Relaxed point defects in ZnHfN2 (P3m1)

Each is one defect in a periodic cell, named by the atoms that it adds and removes. Nearby atoms may have rearranged, and its site needn't be the most stable one. Unless it was free, the lattice is the bulk crystal's, which may come from another functional.

Hf in place of one Zn atom (Hf19N36Zn17, charge +2), loosely relaxed in r2SCAN:
72
Lattice="9.7379 0 0 4.869 8.4333 0 0 0 10.5616" pbc="T T T"
Hf 0.016 0.006 0.013
N 1.581 0.913 0.998
N 4.88 0.939 1.029
N 8.186 0.901 1.012
N 3.256 3.755 1.034
N 6.504 3.752 1.036
N 4.874 6.634 1.005
N 9.747 3.749 1.064
N 8.122 6.565 1.063
N 11.372 6.562 1.064
Hf 3.255 1.874 2.362
Hf 6.469 1.875 2.359
Hf 4.865 4.658 2.36
Hf 8.116 4.683 2.379
Hf 11.346 4.682 2.382
Hf 9.733 7.481 2.382
Hf 9.738 1.903 2.495
Hf 6.52 7.471 2.489
Hf 12.948 7.469 2.48
N 3.256 0.019 3.349
N 6.486 0.022 3.347
N 4.867 2.807 3.331
N 8.097 2.807 3.347
N 3.264 5.6 3.347
N 6.483 5.604 3.349
N 1.65 2.806 3.351
N 9.741 5.622 3.351
N 4.873 8.431 3.376
Zn 3.276 0.024 5.288
Zn 6.474 0.024 5.286
Zn 1.663 2.821 5.289
Zn 4.874 2.808 5.283
Zn 8.085 2.822 5.286
Zn 3.26 5.589 5.285
Zn 6.49 5.588 5.288
Zn 9.746 5.623 5.289
Zn 4.873 8.431 5.301
N 1.643 0.947 6.304
N 4.878 0.944 6.318
N 8.114 0.949 6.3
N 3.257 3.751 6.319
N 6.499 3.751 6.322
N 9.746 3.753 6.31
N 4.877 6.553 6.297
N 8.125 6.563 6.313
N 11.369 6.565 6.31
Hf 9.731 1.897 7.571
Hf 6.509 7.471 7.574
Hf 12.953 7.47 7.574
Hf 3.243 1.867 7.661
Hf 6.483 1.861 7.662
Hf 4.861 4.676 7.658
Hf 8.108 4.675 7.662
Hf 11.352 4.673 7.658
Hf 9.732 7.49 7.657
N 0.003 0 8.559
N 4.873 2.812 8.626
N 8.129 2.8 8.626
N 11.351 2.801 8.624
N 6.495 5.634 8.625
N 9.741 5.623 8.631
N 12.985 5.636 8.623
N 8.103 8.425 8.622
N 11.378 8.423 8.625
Zn 4.872 2.806 10.546
Zn 12.918 5.594 10.547
Zn 8.183 8.381 10.548
Zn 11.305 8.375 10.548
Zn 8.134 2.885 10.551
Zn 11.358 2.886 10.55
Zn 6.565 5.594 10.551
Zn 9.741 5.619 10.559
